Relaxed structures from a DFT study of these cases:
- bulk polar (Pca21) Hf0.5Zr0.5O2; ordered alloy, stress-free
- bulk rock-salt TiN; stress-free
- a shorted capacitor of polar (Pca21) Hf0.5Zr0.5O2 (001) between Ti-ended TiN(111) electrodes; 8 cation planes thick, ordered alloy, rock-salt TiN strained to fit the film, abrupt single-domain model

They can include metastable forms, forms that only their symmetry keeps from distorting, and reference structures, such as a clean host or a free molecule. Many lattices were held, and may come from another functional. Learned potentials proposed many of the starting structures, and made any amorphous part.

A periodic stack of film and electrode (3 F, 24 Hf, 30 N, 96 O, 40 Ti and 24 Zr atoms), relaxed in r2SCAN+rVV10 with its third lattice vector free:
217
Lattice="5.2453 0 0 0.0046 15.1053 0 -1.4931 6.6733 30.0824" pbc="T T T"
Hf 5.198 9.84 0.01
Zr 2.596 12.497 0.058
O 0.829 1.447 0.704
O 3.486 5.868 0.67
O 0.857 6.512 0.734
O 3.449 0.766 0.801
O 3.496 10.894 0.803
O 0.855 11.471 0.767
O 4.108 3.427 1.043
O 1.474 3.867 1.057
O 4.123 8.48 1.129
O 1.47 13.898 1.102
O 1.482 8.885 1.225
O 4.147 13.533 1.186
Hf 0.22 2.466 2.413
Zr 2.845 4.837 2.407
Hf 0.254 7.514 2.481
Zr 2.859 9.857 2.519
Hf 0.231 12.532 2.476
Zr 2.852 14.894 2.498
O 4.603 0.816 3.232
O 1.954 1.484 3.179
O 4.608 5.833 3.184
O 1.982 6.509 3.201
O 4.635 10.855 3.248
O 2.001 11.563 3.201
O 3.896 3.467 3.653
O 1.256 3.839 3.662
O 3.929 8.475 3.724
O 3.919 13.519 3.729
O 1.263 13.904 3.707
O 1.284 8.868 3.76
Zr 2.523 2.462 4.966
Hf -0.097 4.809 4.959
Zr 2.529 7.488 5.019
Hf -0.094 9.837 5.027
Zr 2.533 12.526 5.016
Hf -0.098 14.884 4.997
O 0.768 1.463 5.716
O 3.404 5.787 5.697
O 0.767 6.484 5.733
O 3.387 10.809 5.708
O 0.764 11.528 5.728
O 3.386 15.858 5.683
O 4.111 3.438 6.223
O 1.466 3.835 6.226
O 1.46 13.902 6.247
O 4.104 8.461 6.277
O 1.462 8.857 6.286
O 4.106 13.508 6.257
Hf 0.24 2.476 7.503
Zr 2.86 4.815 7.516
Hf 0.247 7.502 7.543
Hf 0.237 12.537 7.526
Zr 2.857 14.891 7.521
Zr 2.866 9.844 7.552
O 1.999 6.517 8.245
O 4.633 10.834 8.248
O 2.007 11.567 8.199
O 4.631 15.886 8.218
O 2 16.608 8.204
O 4.62 5.818 8.265
O 3.927 3.448 8.774
O 1.283 3.844 8.779
O 3.939 8.47 8.813
O 1.291 8.867 8.822
O 3.928 13.515 8.774
O 1.285 13.912 8.772
Zr 2.523 2.46 10.044
Zr 2.528 12.522 10.043
Hf -0.101 14.877 10.031
Hf -0.095 4.798 10.053
Zr 2.54 7.502 10.087
Hf -0.102 9.827 10.08
O 3.368 10.795 10.737
O 0.744 11.548 10.715
O 3.374 15.842 10.701
O 0.753 16.578 10.748
O 3.415 5.796 10.793
O 0.789 6.47 10.827
O 4.103 3.436 11.313
O 1.462 3.83 11.324
O 4.088 13.504 11.291
O 1.442 13.902 11.285
O 4.108 8.456 11.358
O 1.466 8.858 11.358
Hf 0.232 12.535 12.542
Zr 2.845 14.873 12.549
Zr 2.863 4.806 12.599
Hf 0.264 7.489 12.606
Zr 2.867 9.878 12.627
Hf 0.249 17.574 12.575
O -0.558 10.787 13.214
O 1.989 11.6 13.201
O -0.639 15.878 13.226
O 1.992 16.59 13.249
O -0.623 5.814 13.391
O 1.993 6.486 13.398
O 3.937 3.431 13.847
O 3.926 13.509 13.82
O 1.267 13.916 13.809
O 1.304 3.839 13.872
O 3.97 8.408 13.892
O 1.323 8.866 13.895
Hf -0.113 4.72 15.129
Hf -0.167 9.782 15.1
Zr 2.488 12.629 15.109
Hf -0.137 14.906 15.059
Zr 2.484 17.513 15.139
Zr 2.544 7.542 15.19
O 3.285 10.778 15.417
O 3.389 15.853 15.818
O 0.68 16.607 15.753
O 0.786 11.36 15.937
O 3.814 6.105 16.082
O 1.157 6.184 16.082
O 1.355 14.038 16.303
O 3.953 18.615 16.331
O 1.364 3.704 16.446
O 1.214 8.712 16.405
O 4.119 13.488 16.353
O 3.885 8.668 16.527
Zr 2.4 10.301 17.216
Hf -0.041 7.212 17.438
Hf 0.39 12.702 17.602
Hf 0.013 17.634 17.579
Zr 2.463 4.982 17.69
Zr 2.917 14.684 17.658
F 4.193 11.188 17.957
F 1.861 16.499 18.164
O -0.783 15.973 18.491
O 3.637 6.637 18.818
O 1.228 11.133 18.856
O 1.155 14.112 18.946
O 3.598 18.638 18.907
O 0.812 8.243 19.002
F 3.321 9.346 18.993
Ti -0.645 5.078 20.026
Ti 1.817 6.613 20.071
Ti -0.704 14.265 20.082
Ti -0.681 11.251 20.183
Ti 1.953 12.669 20.236
Ti 1.846 15.648 20.229
Ti -0.791 17.192 20.243
Ti 1.913 18.69 20.197
Ti -0.814 8.003 20.266
Ti 1.7 9.641 20.28
N 2.759 5.098 21.266
N 0.113 6.58 21.298
N 2.668 8.13 21.316
N 0.017 9.643 21.317
N 2.774 11.133 21.28
N 0.142 12.681 21.305
N 2.76 14.196 21.341
N 0.143 15.686 21.334
N 2.75 17.173 21.309
N 0.125 18.685 21.3
Ti 0.934 5.132 22.457
Ti 3.603 6.598 22.48
Ti 0.96 8.104 22.514
Ti 3.613 9.686 22.489
Ti 1.009 11.134 22.525
Ti 3.606 12.658 22.502
Ti 0.971 14.146 22.519
Ti 3.627 15.671 22.508
Ti 1.038 17.195 22.503
Ti 3.623 18.697 22.502
N 1.841 6.613 23.714
N -0.792 8.127 23.731
N 1.847 9.636 23.748
N -0.763 11.156 23.748
N 1.875 15.663 23.744
N -0.745 17.176 23.733
N 1.873 18.702 23.709
N -0.761 20.21 23.717
N 1.873 12.658 23.752
N -0.758 14.163 23.757
Ti 0.126 18.703 24.945
Ti 2.713 20.218 24.918
Ti 0.098 6.613 24.976
Ti 2.728 8.13 24.961
Ti 0.09 9.631 24.988
Ti 2.721 11.145 25.01
Ti 0.119 12.656 25.002
Ti 2.752 14.161 25.016
Ti 0.139 15.663 24.981
Ti 2.738 17.172 24.986
N 1.02 17.193 26.131
N 3.646 18.696 26.102
N 0.981 20.207 26.128
N 3.563 6.63 26.16
N 0.955 8.132 26.169
N 3.623 9.645 26.187
N 1.002 11.129 26.229
N 3.599 12.665 26.199
N 0.991 14.159 26.192
N 3.613 15.664 26.2
Ti -0.702 17.183 27.219
Ti 1.909 18.703 27.194
Ti -0.779 20.222 27.228
Ti 1.764 6.61 27.285
Ti -0.831 8.136 27.305
Ti 1.903 9.585 27.281
Ti -0.742 11.177 27.268
Ti 1.869 12.652 27.329
Ti 1.813 15.688 27.342
Ti -0.734 14.164 27.359
O 2.821 17.28 28.404
O 0.193 18.731 28.383
O -0.061 6.557 28.545
O 2.715 7.987 28.552
O 2.622 20.234 28.604
O -0.039 15.753 28.667
Zr 1.076 9.078 30.021
Zr 1.042 14.166 30.033
Hf 3.607 21.649 29.998
Hf 3.694 11.579 30.052

A periodic stack of film and electrode (3 F, 24 Hf, 30 N, 96 O, 40 Ti and 24 Zr atoms), relaxed in r2SCAN+rVV10 with its third lattice vector free:
217
Lattice="5.2453 0 0 0.0046 15.1053 0 -1.7168 -7.3354 30.0652" pbc="T T T"
Zr 2.471 7.569 0.198
O 3.506 0.956 0.641
O 3.445 5.93 0.744
O 3.443 10.934 0.716
O 0.812 11.604 0.743
O 0.853 1.527 0.79
O 0.793 6.499 0.81
O 4.131 13.62 1.01
O 4.115 3.574 1.116
O 1.484 3.906 1.143
O 1.477 14.018 1.106
O 4.084 8.554 1.177
O 1.43 9.009 1.225
Zr 2.826 -0.035 2.377
Hf 0.206 12.695 2.437
Hf 0.222 2.61 2.453
Zr 2.831 4.928 2.471
Hf 0.182 7.648 2.519
Zr 2.838 10.006 2.505
O 4.589 0.931 3.177
O 1.966 1.61 3.203
O 4.581 5.965 3.245
O 1.986 6.678 3.164
O 4.589 11.026 3.227
O 1.944 11.691 3.182
O 3.872 13.679 3.636
O 3.897 3.577 3.706
O 1.25 3.983 3.71
O 3.898 8.639 3.739
O 1.238 14.048 3.681
O 1.247 9.01 3.754
Hf -0.127 -0.08 4.957
Zr 2.501 2.59 5.002
Hf -0.126 4.94 5.003
Zr 2.506 7.631 5.013
Hf -0.118 10.001 5.014
Zr 2.508 12.686 4.969
O 3.371 0.89 5.687
O 0.731 1.596 5.711
O 3.365 5.924 5.706
O 0.742 6.634 5.725
O 3.365 10.973 5.696
O 0.757 11.676 5.727
O 4.086 -1.459 6.222
O 1.438 -1.058 6.231
O 4.074 3.572 6.249
O 1.431 3.968 6.248
O 4.083 8.619 6.266
O 1.441 9.007 6.274
Zr 2.834 -0.08 7.512
Hf 0.207 2.606 7.521
Zr 2.824 4.952 7.528
Hf 0.219 7.659 7.527
Zr 2.837 10.01 7.532
Hf 0.225 12.694 7.515
O 4.586 0.92 8.244
O 1.974 1.632 8.198
O 4.593 5.971 8.242
O 1.964 6.665 8.241
O 4.61 10.996 8.242
O 1.977 11.714 8.224
O 3.904 -1.45 8.781
O 1.259 -1.045 8.78
O 3.898 3.592 8.766
O 1.254 3.98 8.77
O 3.909 8.633 8.796
O 1.266 9.019 8.804
Zr 2.512 2.575 10.048
Hf -0.109 4.96 10.025
Zr 2.499 -2.408 10.066
Hf -0.143 -0.092 10.059
Zr 2.517 7.651 10.06
Hf -0.114 9.986 10.053
O 0.713 1.618 10.72
O 3.383 0.911 10.797
O 3.393 5.96 10.757
O 0.769 6.629 10.819
O 3.386 10.977 10.767
O 0.758 11.667 10.759
O 4.055 -1.448 11.344
O 1.413 -1.056 11.314
O 4.08 3.61 11.258
O 1.438 3.981 11.29
O 4.105 8.619 11.34
O 1.458 9.01 11.341
Hf 0.2 2.637 12.523
Hf 0.217 -2.435 12.562
Zr 2.841 4.959 12.554
Hf 0.265 7.665 12.6
Zr 2.881 9.998 12.598
Zr 2.805 -0.111 12.69
O 1.919 1.663 13.14
O -0.608 10.952 13.338
O 1.982 11.689 13.307
O -0.645 5.995 13.352
O 1.971 6.637 13.383
O -0.731 1.036 13.461
O 3.945 3.606 13.74
O 1.176 -1.054 13.811
O 1.317 3.959 13.823
O 3.971 -1.578 13.863
O 3.993 8.589 13.89
O 1.366 9.035 13.894
Zr 2.559 2.422 14.976
Hf -0.069 4.913 15.049
Zr 2.43 -2.303 15.093
Hf -0.107 9.948 15.13
Hf -0.426 -0.095 15.156
Zr 2.532 7.665 15.179
O 3.83 -3.782 16.012
O 0.975 1.292 15.964
O 1.181 -3.774 16.06
O 3.882 3.787 16.134
O 1.25 6.217 16.072
O 3.887 6.302 16.095
O 0.973 -1.301 16.288
O 1.281 3.691 16.34
O 3.738 1.323 16.45
O 1.223 8.801 16.432
O 3.894 8.808 16.404
O 3.702 -1.32 16.568
Zr 2.222 0.085 17.237
Hf -0.127 -2.731 17.41
Hf -0.136 2.683 17.431
Zr 2.578 5.025 17.44
Hf -0.028 7.384 17.374
Zr 2.586 10.125 17.525
O 0.804 -4.304 18.658
O 3.451 -3.055 18.677
O 0.876 1.369 18.685
O 3.404 3.051 18.666
O 0.791 -1.455 18.811
O 3.356 0.047 18.934
Ti -0.974 4.585 19.92
Ti -0.954 -4.512 19.986
Ti 1.726 3.093 19.978
Ti 1.626 6.136 19.976
Ti -1.022 7.599 20.043
Ti 1.578 9.175 20.033
Ti 1.683 -2.972 20.051
Ti -0.986 -1.453 20.092
Ti 1.596 0.048 20.134
Ti -1.006 1.562 20.072
N -0.097 -2.965 21.149
N -0.091 3.079 21.118
N 2.521 4.599 21.126
N -0.116 6.102 21.084
N 2.472 7.628 21.083
N -0.145 9.113 21.139
N 2.521 -4.483 21.163
N 2.511 -1.448 21.198
N -0.129 0.058 21.204
N 2.511 1.579 21.17
Ti 0.729 -4.474 22.34
Ti 0.739 4.599 22.287
Ti 3.382 6.093 22.297
Ti 0.764 7.602 22.304
Ti 3.371 9.109 22.309
Ti 3.387 -2.969 22.354
Ti 0.776 -1.449 22.378
Ti 3.415 0.07 22.364
Ti 0.777 1.579 22.356
Ti 3.378 3.101 22.351
N -0.998 -4.488 23.574
N 1.631 -2.97 23.58
N -0.97 -1.456 23.584
N 1.65 0.082 23.6
N -0.975 1.595 23.591
N 1.642 3.103 23.572
N -0.981 4.603 23.563
N 1.63 6.093 23.554
N -1.003 7.602 23.556
N 1.621 9.114 23.555
Ti -0.124 -5.988 24.791
Ti 2.516 -4.467 24.796
Ti -0.113 -2.983 24.817
Ti 2.534 -1.449 24.814
Ti -0.108 0.074 24.839
Ti -0.074 3.112 24.805
Ti 2.525 4.609 24.813
Ti -0.123 6.103 24.8
Ti 2.479 7.618 24.796
Ti 2.487 1.59 24.852
N 3.362 -6.005 25.979
N 0.72 -4.485 26.013
N 3.356 -3.001 25.958
N 0.811 -1.447 25.999
N 3.38 3.13 25.981
N 0.752 4.623 26.034
N 3.378 6.111 26.016
N 0.761 7.612 25.951
N 3.469 0.07 26.063
N 0.757 1.592 26.094
Ti -0.97 -1.611 27.04
Ti 1.742 0.021 27.049
Ti 1.592 -5.999 27.084
Ti -1.085 -4.509 27.138
Ti 1.657 -3.001 27.113
Ti -0.991 1.729 27.062
Ti 1.612 6.153 27.115
Ti -0.942 7.601 27.061
Ti 1.645 3.188 27.192
Ti -0.988 4.588 27.226
O 2.702 -1.509 28.33
O 2.539 7.648 28.27
O -0.127 -6.003 28.377
F 0.307 -0.653 28.447
O 2.359 -4.438 28.477
O -0.271 6.288 28.465
O -0.307 -3.163 28.568
F 1.614 1.491 28.77
F -1.114 1.067 28.991
Zr 0.757 -4.786 29.878
Zr 0.77 5.18 29.933
Hf 3.454 -2.419 30.004
Hf 3.387 2.772 29.965
Hf 3.515 7.702 30.023
